Relaxed crystal structures

Hf2Pd2Sn (P4/mbm), relaxed in r2SCAN:
{"group": "P4/mbm", "cell": {"a": 7.416, "c": 3.444}, "sites": [["Hf", "4g", 0.1681, 0.6681, 0], ["Pd", "4h", 0.3706, 0.8706, 0.5], ["Sn", "2b", 0, 0, 0.5]]}

Hf2Pd2Hg (P4/mbm), relaxed in r2SCAN:
{"group": "P4/mbm", "cell": {"a": 7.529, "c": 3.3}, "sites": [["Hf", "4g", 0.1684, 0.6684, 0], ["Pd", "4h", 0.3715, 0.8715, 0.5], ["Hg", "2b", 0, 0, 0.5]]}

Hf2Pd2Zn (P4/mbm), relaxed in PBE:
{"group": "P4/mbm", "cell": {"a": 7.413, "c": 3.361}, "sites": [["Hf", "4g", 0.1703, 0.6703, 0], ["Pd", "4h", 0.3694, 0.8694, 0.5], ["Zn", "2b", 0, 0, 0.5]]}

Ta2PdB2 (P4/mbm), relaxed in PBE:
{"group": "P4/mbm", "cell": {"a": 6.046, "c": 3.331}, "sites": [["Ta", "4g", 0.1772, 0.6772, 0], ["B", "4h", 0.3963, 0.8963, 0.5], ["Pd", "2b", 0, 0, 0.5]]}

Lu2Pd2Sn (P4/mbm), relaxed in r2SCAN:
{"group": "P4/mbm", "cell": {"a": 7.601, "c": 3.59}, "sites": [["Lu", "4g", 0.1709, 0.6709, 0], ["Pd", "4h", 0.3715, 0.8715, 0.5], ["Sn", "2b", 0, 0, 0.5]]}

MgHf2Pd2 (P4/mbm), relaxed in PBE:
{"group": "P4/mbm", "cell": {"a": 7.631, "c": 3.315}, "sites": [["Hf", "4g", 0.166, 0.666, 0], ["Pd", "4h", 0.3692, 0.8692, 0.5], ["Mg", "2b", 0, 0, 0.5]]}

Hf2Pd2Tl (P4/mbm), relaxed in r2SCAN:
{"group": "P4/mbm", "cell": {"a": 7.533, "c": 3.377}, "sites": [["Hf", "4g", 0.1654, 0.6654, 0], ["Pd", "4h", 0.3711, 0.8711, 0.5], ["Tl", "2b", 0, 0, 0.5]]}

Hf2Pd2In (P42/mnm), no spin, relaxed in r2SCAN:
{"group": "P4_2/mnm", "cell": {"a": 7.452, "c": 6.795}, "sites": [["Hf", "4f", 0.1524, 0.1524, 0], ["Hf", "4g", 0.3174, 0.6826, 0], ["Pd", "8j", 0.3699, 0.3699, 0.2195], ["In", "4d", 0, 0.5, 0.25]]}
